Relaxed structures from a DFT study of a C dangling bond (backed by three Si) near the interface of SiO2 on the polar faces of 4H-SiC

They can include metastable forms and reference structures, such as a clean host or a free molecule. Learned potentials proposed many of the starting structures, and made any amorphous part.

A reaction's end (C91H10O63Si120), relaxed in r2SCAN:
284
Lattice="11.0972 0 0 -0.4268 11.089 0 -0.8096 0.6209 25.9901" pbc="T T T"
C 4.061 4.633 0.502
C 4.934 1.633 0.649
C 3.171 7.623 0.624
C 7.962 1.039 0.732
C 0.973 5.299 0.724
C 6.159 6.861 0.696
C 8.276 9.025 0.698
C 10.85 0.11 0.763
C 1.887 2.38 0.757
C 10.015 3.05 0.781
C 7.034 3.888 0.773
C 9.184 6.065 0.81
C 0.184 8.287 0.799
C 5.304 9.815 0.78
C 2.32 10.557 0.761
Si 3.626 2.897 1.232
Si 2.755 5.851 1.167
Si 6.598 2.174 1.345
Si 5.739 5.128 1.29
Si 7.854 7.319 1.347
Si 4.878 8.083 1.329
Si 1.897 8.815 1.341
Si 7.034 10.319 1.267
Si 1.46 0.659 1.377
Si 0.607 3.577 1.38
Si 8.739 4.316 1.386
Si -0.224 6.583 1.431
Si 9.983 9.497 1.374
Si 4.035 11.041 1.361
Si 9.633 1.364 1.492
C 2.752 5.842 3.123
C 6.596 2.15 3.233
C 3.621 2.897 3.16
C 5.73 5.11 3.191
C 7.877 7.317 3.23
C 4.88 8.07 3.213
C 1.906 8.803 3.23
C 7.036 10.31 3.188
C 4.037 11.034 3.24
C 1.47 0.667 3.258
C 9.603 1.387 3.327
C 0.62 3.607 3.259
C 8.737 4.355 3.259
C -0.22 6.57 3.285
C 10.001 9.519 3.256
Si 5.311 3.385 3.839
Si 2.342 4.124 3.818
Si 4.45 6.339 3.82
Si 1.498 7.07 3.849
Si 6.593 8.57 3.833
Si 6.173 0.428 3.858
Si 3.186 1.177 3.854
Si 0.212 1.894 3.918
Si 8.3 2.631 3.888
Si 10.447 4.842 3.888
Si 7.439 5.593 3.851
Si 9.583 7.802 3.885
Si 3.608 9.305 3.863
Si 0.62 10.024 3.877
Si 8.728 10.749 3.895
C 5.315 3.38 5.741
C 2.345 4.125 5.732
C 7.444 5.595 5.744
C 4.456 6.342 5.726
C 1.495 7.072 5.746
C 6.592 8.565 5.734
C 6.172 0.416 5.752
C 3.186 1.172 5.758
C 0.202 1.897 5.793
C 8.299 2.631 5.768
C 10.445 4.849 5.768
C 9.586 7.806 5.768
C 3.609 9.303 5.758
C 0.623 10.029 5.773
C 8.726 10.754 5.777
Si 1.483 0.668 6.403
Si 9.581 1.395 6.386
Si 6.588 2.137 6.377
Si 3.615 2.892 6.385
Si 0.641 3.628 6.381
Si 8.73 4.361 6.372
Si 5.731 5.111 6.36
Si 2.764 5.844 6.381
Si -0.214 6.578 6.372
Si 7.866 7.327 6.363
Si 4.886 8.066 6.37
Si 1.909 8.797 6.389
Si 10.012 9.531 6.399
Si 7.017 10.277 6.395
Si 4.039 11.026 6.389
C 5.729 5.113 8.245
C -0.21 6.584 8.248
C 7.864 7.334 8.239
C 1.481 0.672 8.293
C 9.579 1.393 8.259
C 6.584 2.129 8.261
C 3.616 2.887 8.285
C 0.646 3.63 8.26
C 8.733 4.36 8.25
C 2.761 5.843 8.28
C 4.889 8.066 8.267
C 1.909 8.799 8.28
C 10.013 9.537 8.284
C 7.017 10.281 8.287
C 4.037 11.023 8.287
Si 6.995 3.86 8.841
Si 9.164 6.116 8.832
Si 7.876 0.92 8.918
Si 4.885 1.654 8.941
Si 1.912 2.403 8.927
Si 10.041 3.109 8.854
Si 4.036 4.611 8.92
Si 1.055 5.349 8.914
Si 6.166 6.833 8.892
Si 3.191 7.568 8.919
Si 0.2 8.303 8.905
Si 8.299 9.048 8.907
Si 5.311 9.786 8.924
Si 2.334 10.525 8.918
Si -0.662 11.268 8.911
C 10.053 3.098 10.716
C 6.987 3.851 10.693
C 9.164 6.122 10.681
C 7.88 0.925 10.83
C 1.909 2.412 10.834
C 4.04 4.612 10.828
C 1.054 5.346 10.825
C 6.168 6.833 10.79
C 3.195 7.571 10.826
C 0.195 8.298 10.796
C 8.297 9.048 10.803
C 5.312 9.787 10.83
C 2.329 10.527 10.807
C -0.666 11.277 10.804
C 4.882 1.653 10.87
Si 8.734 4.358 11.112
Si 1.474 0.678 11.416
Si 5.773 5.095 11.397
Si -0.256 6.564 11.406
Si 7.883 7.302 11.398
Si 1.899 8.802 11.426
Si 10.015 9.546 11.405
Si 7.022 10.282 11.449
Si 9.589 1.429 11.459
Si 6.608 2.167 11.457
Si 3.603 2.904 11.505
Si 0.605 3.625 11.463
Si 2.766 5.847 11.461
Si 4.904 8.063 11.47
Si 4.024 11.001 11.484
C 8.741 4.342 12.837
C 1.478 0.68 13.274
C 5.817 5.083 13.278
C -0.283 6.537 13.309
C 7.902 7.274 13.296
C 1.88 8.8 13.301
C 10.018 9.562 13.275
C 7.022 10.283 13.339
C 9.586 1.456 13.439
C 6.622 2.179 13.39
C 0.567 3.629 13.417
C 2.785 5.862 13.368
C 4.921 8.058 13.415
C 4.021 10.984 13.406
C 3.585 2.923 13.468
Si 7.638 5.441 13.812
Si 8.357 2.882 13.894
Si 10.197 4.796 13.864
Si 4.556 6.301 13.933
Si 1.422 7.077 13.907
Si 9.598 7.819 13.861
Si 0.62 10.049 13.896
Si 8.731 10.782 13.941
Si 6.17 0.432 13.973
Si 3.165 1.15 13.97
Si 0.227 1.877 14.002
Si 5.35 3.414 13.97
Si 2.249 4.197 14.048
Si 6.664 8.531 13.977
Si 3.559 9.221 14.039
C 8.721 4.41 15.162
H 1.26 7.153 15.354
O 9.54 7.953 15.492
O 0.673 10.217 15.543
O 6.051 0.445 15.59
O 2.96 1.032 15.603
O 5.515 3.622 15.603
O 4.796 6.165 15.563
O 6.991 8.571 15.611
O 8.737 10.527 15.575
O 0.43 1.665 15.665
O 1.994 4.481 15.665
O 3.334 8.952 15.658
Si 8.49 9.016 16.145
Si 1.533 0.551 16.231
H 8.701 4.451 16.248
Si 5.189 4.912 16.528
H 10.388 1.751 17.1
Si 2.404 5.136 17.098
O 2.457 6.75 17.091
Si 3.081 8.25 17.114
Si 6.214 0.759 17.152
O 7.435 1.803 17.321
O 3.881 4.562 17.413
O 6.275 5.281 17.66
O 8.765 8.968 17.711
O 4.874 1.457 17.758
O 4.537 8.195 17.8
O 1.225 11.507 17.832
O 6.085 10.416 17.866
O 10 1.526 17.957
O 2.071 9.097 18.056
O 1.501 4.6 18.326
Si 8.595 2.159 18.391
O 8.721 3.779 18.533
Si 5.587 9.076 18.639
O 8.949 6.483 18.701
Si 8.397 7.991 18.942
Si 1.476 10.32 18.936
O 6.784 8.068 19.039
Si 4.54 2.222 19.154
O 2.974 2.604 19.285
Si 5.87 5.047 19.255
O 5.472 3.493 19.421
Si 8.689 5.085 19.495
Si 1.871 3.718 19.649
H 4.818 5.946 19.717
O 0.064 10.024 19.654
O 8.143 1.455 19.779
O 4.884 9.566 19.994
O 7.212 5.243 20.139
O 2.522 10.648 20.15
O 0.496 3.038 20.166
O 4.954 1.174 20.306
O 9.053 8.586 20.279
O 9.772 4.886 20.671
Si 4.066 10.766 20.674
Si 10.09 9.698 20.82
O 2.43 4.656 20.879
Si 8.659 1.169 21.279
Si -0.531 3.615 21.293
O 9.236 10.983 21.309
H 1.558 0.981 21.596
O 9.521 2.474 21.725
O 1.05 6.704 21.753
O -0.23 9.035 22.079
O 7.342 0.938 22.215
H 1.086 1.024 22.166
Si 1.648 5.252 22.176
O 4.513 10.67 22.23
O 0.406 4.221 22.494
Si 0.194 7.644 22.758
Si 5.618 11.524 23.072
O 9.966 6.802 23.203
O 2.529 5.513 23.509
O 5.216 1.568 23.841
O 1.144 7.92 24.047
O 8.838 4.46 24.096
O 4.106 3.7 24.223
O 9.774 2.032 24.317
O 5.08 5.989 24.309
O 3.937 8.181 24.267
O 6.679 8.244 24.277
O 2.392 10.118 24.336
O 8.707 10.378 24.331
O 6.158 10.649 24.306
O -0.001 11.226 24.35
O 2.617 1.587 24.383
Si 9.593 5.879 24.469
Si 3.678 5.177 24.606
Si 4.072 2.206 24.757
Si 5.322 7.512 24.818
Si 2.443 8.562 24.765
Si 7.316 9.669 24.834
Si 1.502 11.316 24.912
Si 9.631 11.625 24.892
Si 8.803 3.122 25.043
O 7.451 2.138 25.323
O -0.091 5.665 25.283
O 8.55 6.763 25.352
H 0.996 3.012 25.652
H 6.256 4.496 25.668
H -0.644 8.862 25.694
H 4.462 10.448 25.677

A reaction's end (C91H10O63Si120), relaxed in r2SCAN:
284
Lattice="11.0972 0 0 -0.4268 11.089 0 -0.8096 0.6209 25.9901" pbc="T T T"
C 4.064 4.652 0.519
C 3.174 7.642 0.641
C 7.965 1.058 0.749
C 4.937 1.652 0.666
C 0.976 5.318 0.741
C 6.161 6.88 0.713
C 8.279 9.044 0.715
C 10.852 0.129 0.78
C 1.889 2.398 0.774
C 10.017 3.068 0.798
C 7.037 3.906 0.79
C 9.187 6.083 0.827
C 0.187 8.306 0.816
C 5.307 9.833 0.797
C 2.322 10.576 0.778
Si 3.629 2.915 1.249
Si 2.758 5.87 1.184
Si 5.742 5.146 1.307
Si 4.881 8.102 1.346
Si 7.037 10.338 1.284
Si 1.463 0.678 1.395
Si 6.6 2.192 1.362
Si 0.609 3.595 1.397
Si 8.741 4.334 1.403
Si -0.221 6.602 1.448
Si 7.857 7.338 1.364
Si 1.899 8.834 1.358
Si 9.986 9.515 1.391
Si 4.038 11.06 1.379
Si 9.636 1.382 1.509
C 2.755 5.86 3.14
C 6.599 2.168 3.25
C 3.624 2.915 3.178
C 5.732 5.128 3.208
C 7.88 7.336 3.248
C 4.882 8.089 3.23
C 1.909 8.821 3.247
C 7.038 10.329 3.205
C 1.472 0.685 3.275
C 9.606 1.405 3.344
C 0.623 3.626 3.276
C 8.74 4.373 3.276
C -0.217 6.589 3.302
C 10.004 9.538 3.273
C 4.039 11.053 3.257
Si 2.345 4.143 3.836
Si 4.453 6.358 3.837
Si 6.176 0.446 3.876
Si 3.189 1.196 3.872
Si 0.214 1.913 3.935
Si 8.303 2.65 3.905
Si 5.314 3.404 3.856
Si 10.449 4.861 3.905
Si 7.442 5.611 3.868
Si 1.501 7.089 3.866
Si 9.586 7.821 3.902
Si 6.596 8.588 3.85
Si 3.611 9.323 3.88
Si 0.623 10.043 3.895
Si 8.73 10.768 3.912
C 2.347 4.143 5.749
C 4.458 6.361 5.743
C 6.175 0.435 5.769
C 3.189 1.191 5.775
C 0.205 1.915 5.81
C 8.302 2.65 5.786
C 5.317 3.398 5.758
C 10.447 4.867 5.785
C 7.447 5.614 5.761
C 1.498 7.091 5.763
C 9.589 7.825 5.785
C 6.595 8.583 5.751
C 3.612 9.321 5.775
C 0.626 10.047 5.79
C 8.729 10.773 5.794
Si 1.486 0.687 6.42
Si 9.583 1.414 6.403
Si 6.59 2.156 6.394
Si 3.617 2.911 6.402
Si 0.644 3.647 6.398
Si 8.732 4.379 6.389
Si 5.734 5.129 6.377
Si 2.767 5.862 6.398
Si -0.212 6.596 6.389
Si 7.869 7.345 6.38
Si 4.889 8.085 6.387
Si 1.912 8.816 6.406
Si 10.015 9.55 6.416
Si 7.02 10.296 6.412
Si 4.042 11.044 6.406
C 1.484 0.69 8.31
C 9.582 1.412 8.276
C 6.586 2.147 8.278
C 3.618 2.906 8.302
C 0.649 3.648 8.277
C 8.736 4.378 8.267
C 5.732 5.132 8.262
C 2.764 5.862 8.297
C -0.208 6.602 8.265
C 7.867 7.353 8.257
C 4.891 8.084 8.284
C 1.912 8.817 8.297
C 10.016 9.556 8.3
C 7.019 10.3 8.304
C 4.04 11.041 8.304
Si 9.167 6.135 8.848
Si 7.879 0.938 8.935
Si 1.915 2.422 8.944
Si 10.044 3.127 8.871
Si 6.998 3.879 8.858
Si 4.039 4.629 8.937
Si 1.058 5.367 8.931
Si 6.169 6.852 8.909
Si 3.193 7.586 8.936
Si 0.203 8.321 8.922
Si 8.301 9.066 8.924
Si 5.314 9.804 8.941
Si 2.336 10.543 8.935
Si -0.659 11.287 8.928
Si 4.888 1.672 8.958
C 10.055 3.117 10.733
C 6.99 3.87 10.71
C 9.166 6.141 10.698
C 7.883 0.943 10.847
C 4.043 4.631 10.845
C 1.056 5.364 10.841
C 6.171 6.851 10.807
C 3.198 7.589 10.843
C 0.198 8.317 10.813
C 8.3 9.066 10.82
C 5.314 9.805 10.847
C 2.332 10.545 10.824
C -0.663 11.296 10.821
C 4.885 1.672 10.887
C 1.912 2.431 10.851
Si 8.737 4.376 11.129
Si 1.477 0.697 11.433
Si 5.776 5.114 11.414
Si -0.253 6.583 11.423
Si 7.886 7.321 11.415
Si 1.901 8.821 11.443
Si 10.018 9.564 11.422
Si 9.591 1.447 11.476
Si 6.611 2.185 11.473
Si 3.606 2.922 11.521
Si 0.608 3.643 11.479
Si 2.769 5.865 11.478
Si 4.906 8.081 11.487
Si 7.025 10.301 11.466
Si 4.027 11.02 11.501
C 8.743 4.361 12.854
C 1.481 0.699 13.291
C 5.82 5.101 13.295
C -0.281 6.555 13.326
C 7.905 7.293 13.313
C 1.883 8.818 13.318
C 10.02 9.58 13.292
C 6.625 2.198 13.406
C 0.569 3.647 13.434
C 2.788 5.881 13.385
C 4.924 8.076 13.431
C 7.025 10.302 13.356
C 4.024 11.002 13.423
C 9.589 1.474 13.456
C 3.588 2.941 13.485
Si 7.64 5.46 13.828
Si 8.36 2.9 13.911
Si 10.2 4.814 13.881
Si 4.559 6.32 13.95
Si 1.425 7.095 13.924
Si 9.6 7.837 13.877
Si 0.622 10.067 13.913
Si 6.172 0.451 13.99
Si 3.168 1.168 13.987
Si 0.23 1.896 14.019
Si 5.353 3.433 13.986
Si 6.667 8.549 13.994
Si 8.734 10.8 13.958
Si 2.252 4.216 14.065
Si 3.562 9.239 14.056
C 8.723 4.428 15.179
H 1.262 7.171 15.371
O 9.543 7.971 15.509
O 6.054 0.464 15.607
O 2.963 1.05 15.62
O 5.518 3.64 15.619
O 4.799 6.183 15.58
O 6.994 8.589 15.628
O 0.675 10.235 15.56
O 8.739 10.546 15.592
O 0.433 1.683 15.682
O 1.997 4.498 15.682
O 3.336 8.969 15.675
Si 1.536 0.569 16.248
Si 8.493 9.035 16.161
H 8.704 4.469 16.265
Si 5.191 4.929 16.545
H 10.391 1.769 17.117
Si 2.407 5.154 17.115
O 2.46 6.768 17.107
Si 3.083 8.268 17.131
Si 6.217 0.777 17.169
O 7.438 1.821 17.338
O 3.884 4.58 17.43
O 6.278 5.299 17.677
O 8.769 8.986 17.728
O 1.655 0.436 17.849
O 4.877 1.475 17.776
O 4.539 8.214 17.818
O 6.088 10.433 17.882
O 10.003 1.544 17.974
O 2.072 9.114 18.072
O 1.504 4.617 18.343
Si 8.598 2.177 18.408
O 8.724 3.797 18.55
O 8.952 6.501 18.718
Si 5.591 9.094 18.655
Si 8.4 8.009 18.958
Si 1.479 10.337 18.952
O 6.787 8.085 19.054
Si 4.543 2.24 19.171
O 2.977 2.621 19.302
Si 5.873 5.065 19.271
O 5.474 3.511 19.438
Si 8.693 5.103 19.511
Si 1.873 3.736 19.666
H 4.822 5.965 19.733
O 0.067 10.043 19.671
O 8.146 1.473 19.796
O 4.889 9.584 20.012
O 0.498 3.056 20.183
O 7.215 5.261 20.156
O 2.526 10.665 20.166
O 4.957 1.192 20.323
O 9.056 8.604 20.296
O 9.775 4.903 20.688
Si 4.069 10.784 20.691
Si -1.005 9.716 20.837
O 2.433 4.673 20.896
Si 8.661 1.187 21.296
Si -0.528 3.633 21.31
O 9.238 11.001 21.326
H 1.56 0.998 21.611
O 9.523 2.492 21.742
O 1.053 6.722 21.77
O -0.228 9.053 22.096
H 1.092 1.045 22.183
O 7.345 0.956 22.232
Si 1.65 5.269 22.193
O 4.516 10.687 22.247
O 0.409 4.238 22.51
Si 0.197 7.662 22.775
Si 5.62 11.542 23.089
O 9.969 6.82 23.22
O 2.532 5.53 23.526
O 5.218 1.585 23.858
O 8.84 4.478 24.113
O 1.147 7.938 24.064
O 4.111 3.719 24.241
O 9.775 2.05 24.334
O 5.083 6.008 24.326
O 3.94 8.201 24.284
O 6.682 8.263 24.294
O 8.71 10.396 24.349
O 6.161 10.668 24.324
O 2.619 1.606 24.401
O 2.394 10.137 24.353
O 0.001 11.245 24.367
Si 9.595 5.897 24.486
Si 3.681 5.195 24.623
Si 4.075 2.224 24.774
Si 5.325 7.531 24.835
Si 2.446 8.58 24.782
Si 7.319 9.688 24.852
Si 1.504 11.335 24.929
Si 9.633 11.643 24.909
Si 8.805 3.14 25.06
O 7.453 2.157 25.34
O -0.088 5.683 25.3
O 8.552 6.782 25.369
H 0.998 3.03 25.669
H 6.259 4.514 25.686
H -0.641 8.881 25.711
H 4.464 10.466 25.695

A reaction's end (C91H10O63Si120), relaxed in HSE06:
284
Lattice="11.0972 0 0 -0.4268 11.089 0 -0.8096 0.6209 25.9901" pbc="T T T"
C 4.058 4.632 0.516
C 3.166 7.622 0.642
C 7.964 1.046 0.747
C 4.936 1.632 0.667
C 0.969 5.298 0.737
C 6.153 6.861 0.716
C 8.271 9.03 0.716
C 10.849 0.112 0.788
C 1.887 2.378 0.778
C 10.014 3.05 0.807
C 7.032 3.889 0.793
C 9.184 6.066 0.818
C 0.182 8.288 0.82
C 5.305 9.816 0.796
C 2.318 10.558 0.784
Si 3.627 2.895 1.248
Si 2.751 5.849 1.184
Si 5.734 5.127 1.306
Si 4.874 8.084 1.345
Si 7.033 10.326 1.286
Si 1.459 0.66 1.4
Si 6.598 2.175 1.367
Si 0.607 3.577 1.401
Si 8.737 4.318 1.404
Si -0.227 6.583 1.45
Si 7.852 7.32 1.36
Si 1.894 8.816 1.361
Si 9.98 9.497 1.393
Si 4.035 11.042 1.379
Si 9.632 1.364 1.516
C 2.75 5.841 3.135
C 3.621 2.896 3.174
C 5.727 5.11 3.205
C 7.875 7.317 3.242
C 4.877 8.071 3.227
C 1.905 8.803 3.245
C 7.034 10.311 3.202
C 1.468 0.666 3.276
C 9.602 1.386 3.347
C 6.595 2.15 3.25
C 0.619 3.607 3.276
C 8.735 4.356 3.275
C -0.222 6.569 3.301
C 9.999 9.519 3.271
C 4.036 11.034 3.255
Si 2.342 4.124 3.831
Si 4.447 6.339 3.831
Si 6.591 8.57 3.842
Si 6.171 0.427 3.872
Si 3.185 1.177 3.867
Si 0.211 1.894 3.932
Si 8.298 2.632 3.901
Si 5.309 3.386 3.852
Si 10.445 4.842 3.901
Si 7.437 5.593 3.861
Si 1.497 7.069 3.86
Si 9.581 7.802 3.897
Si 3.607 9.305 3.875
Si 0.618 10.024 3.89
Si 8.725 10.748 3.909
C 5.313 3.379 5.75
C 2.344 4.124 5.739
C 4.453 6.342 5.733
C 6.59 8.564 5.74
C 6.17 0.415 5.761
C 3.185 1.171 5.766
C 0.201 1.895 5.803
C 8.297 2.63 5.778
C 10.443 4.847 5.777
C 7.442 5.594 5.751
C 1.494 7.071 5.753
C 9.585 7.805 5.776
C 3.608 9.302 5.766
C 0.622 10.027 5.782
C 8.724 10.752 5.786
Si 1.482 0.667 6.409
Si 9.579 1.393 6.391
Si 6.586 2.136 6.382
Si 3.613 2.891 6.391
Si 0.641 3.627 6.385
Si 8.728 4.36 6.377
Si 5.729 5.11 6.364
Si 2.763 5.842 6.387
Si -0.215 6.577 6.375
Si 7.864 7.326 6.366
Si 4.885 8.065 6.374
Si 1.908 8.796 6.394
Si 10.011 9.53 6.404
Si 7.015 10.276 6.401
Si 4.037 11.025 6.395
C 5.727 5.112 8.245
C -0.211 6.582 8.248
C 7.862 7.333 8.239
C 1.48 0.67 8.295
C 9.577 1.39 8.26
C 6.581 2.126 8.262
C 3.615 2.885 8.288
C 0.646 3.628 8.261
C 8.732 4.357 8.252
C 2.76 5.841 8.282
C 4.887 8.064 8.267
C 1.908 8.797 8.282
C 10.012 9.535 8.286
C 7.015 10.28 8.29
C 4.035 11.021 8.289
Si 6.992 3.858 8.836
Si 9.163 6.116 8.826
Si 7.875 0.918 8.918
Si 4.883 1.652 8.942
Si 1.911 2.401 8.927
Si 10.041 3.105 8.85
Si 4.035 4.608 8.919
Si 1.054 5.346 8.913
Si 6.165 6.831 8.889
Si 3.19 7.566 8.918
Si 0.199 8.301 8.903
Si 8.297 9.046 8.905
Si 5.309 9.784 8.924
Si 2.333 10.523 8.918
Si -0.663 11.266 8.91
C 10.054 3.093 10.708
C 6.984 3.848 10.684
C 9.163 6.121 10.672
C 7.879 0.923 10.825
C 1.909 2.41 10.829
C 4.039 4.609 10.823
C 1.053 5.342 10.819
C 6.166 6.83 10.784
C 3.194 7.568 10.82
C 0.195 8.295 10.79
C 8.295 9.045 10.797
C 5.31 9.784 10.826
C 2.328 10.524 10.804
C -0.668 11.274 10.799
C 4.881 1.65 10.867
Si 8.733 4.354 11.09
Si 1.472 0.675 11.407
Si 6.606 2.164 11.449
Si 5.772 5.093 11.386
Si -0.257 6.561 11.396
Si 7.883 7.299 11.387
Si 1.898 8.799 11.417
Si 10.014 9.542 11.394
Si 7.02 10.28 11.44
Si 9.588 1.426 11.453
Si 3.602 2.901 11.499
Si 0.604 3.621 11.456
Si 2.765 5.843 11.452
Si 4.902 8.06 11.463
Si 4.023 10.998 11.48
C 8.74 4.337 12.813
C 1.476 0.677 13.262
C 5.819 5.08 13.264
C -0.284 6.53 13.294
C 7.902 7.268 13.28
C 1.879 8.796 13.29
C 10.017 9.557 13.261
C 7.02 10.28 13.327
C 9.583 1.452 13.427
C 6.622 2.177 13.378
C 0.564 3.625 13.406
C 2.785 5.859 13.355
C 4.92 8.055 13.402
C 4.02 10.98 13.401
C 3.583 2.921 13.459
Si 10.194 4.791 13.841
Si 7.639 5.435 13.788
Si 9.597 7.813 13.841
Si 8.357 2.881 13.871
Si 4.557 6.297 13.917
Si 1.421 7.071 13.891
Si 0.618 10.045 13.879
Si 8.73 10.774 13.926
Si 6.169 0.431 13.964
Si 3.161 1.147 13.959
Si 0.225 1.872 13.99
Si 5.35 3.414 13.955
Si 2.246 4.196 14.036
Si 6.665 8.525 13.958
Si 3.557 9.215 14.028
C 8.721 4.405 15.129
H 1.259 7.144 15.337
O 4.797 6.16 15.544
O 9.541 7.942 15.471
O 0.669 10.212 15.523
O 6.06 0.454 15.58
O 2.95 1.027 15.588
O 0.425 1.656 15.649
O 5.516 3.627 15.584
O 1.988 4.484 15.65
O 6.995 8.561 15.587
O 3.33 8.944 15.646
O 8.737 10.511 15.555
Si 8.491 9.001 16.121
Si 1.526 0.542 16.213
H 8.703 4.446 16.214
Si 5.184 4.91 16.51
Si 6.21 0.76 17.144
H 10.384 1.766 17.085
Si 2.401 5.139 17.08
O 2.453 6.751 17.07
Si 3.074 8.249 17.102
O 7.437 1.788 17.329
O 3.876 4.565 17.39
O 6.263 5.275 17.649
O 4.874 1.469 17.743
O 8.757 8.945 17.687
O 4.523 8.203 17.799
O 1.217 11.487 17.813
O 10.004 1.549 17.945
O 6.06 10.417 17.858
O 2.059 9.085 18.045
O 1.506 4.61 18.316
Si 8.597 2.162 18.389
O 8.705 3.782 18.523
Si 5.576 9.079 18.636
O 8.937 6.479 18.709
Si 8.387 7.989 18.93
Si 1.472 10.309 18.924
O 6.777 8.077 19.029
Si 4.53 2.225 19.139
Si 5.856 5.045 19.241
O 2.967 2.611 19.27
O 5.455 3.495 19.416
Si 8.673 5.079 19.493
Si 1.87 3.729 19.638
H 4.806 5.949 19.701
O 0.069 10.017 19.658
O 8.166 1.46 19.782
O 4.883 9.566 19.996
O 7.194 5.239 20.129
O 2.522 10.639 20.132
O 0.496 3.053 20.153
O 4.939 1.173 20.284
O 9.046 8.593 20.258
O 9.748 4.865 20.671
Si 4.061 10.768 20.664
Si 10.088 9.688 20.816
O 2.43 4.66 20.87
Si 8.67 1.163 21.28
Si -0.529 3.61 21.286
O 9.235 10.97 21.309
H 1.597 0.983 21.596
O 9.545 2.456 21.732
O 1.056 6.696 21.768
O -0.245 9.009 22.073
O 7.346 0.941 22.209
H 1.155 1.08 22.184
Si 1.654 5.243 22.175
O 4.514 10.688 22.218
O 0.411 4.215 22.48
Si 0.196 7.634 22.768
Si 5.622 11.529 23.067
O 9.976 6.789 23.229
O 2.534 5.485 23.511
O 5.221 1.564 23.851
O 8.836 4.459 24.132
O 1.148 7.922 24.051
O 9.759 2.029 24.344
O 4.124 3.698 24.25
O 5.072 5.995 24.328
O 3.933 8.186 24.29
O 6.674 8.246 24.308
O 6.165 10.649 24.296
O 2.627 1.585 24.408
O 2.381 10.119 24.361
O 8.709 10.378 24.365
O -0.001 11.244 24.376
Si 9.594 5.875 24.496
Si 3.678 5.171 24.619
Si 4.083 2.202 24.774
Si 5.314 7.515 24.84
Si 2.438 8.564 24.783
Si 7.311 9.675 24.852
Si 1.501 11.321 24.936
Si 9.629 11.628 24.919
Si 8.799 3.12 25.074
O -0.096 5.666 25.316
O 7.449 2.142 25.362
O 8.555 6.761 25.377
H 0.995 3.007 25.674
H 6.252 4.495 25.689
H -0.646 8.865 25.716
H 4.465 10.449 25.694
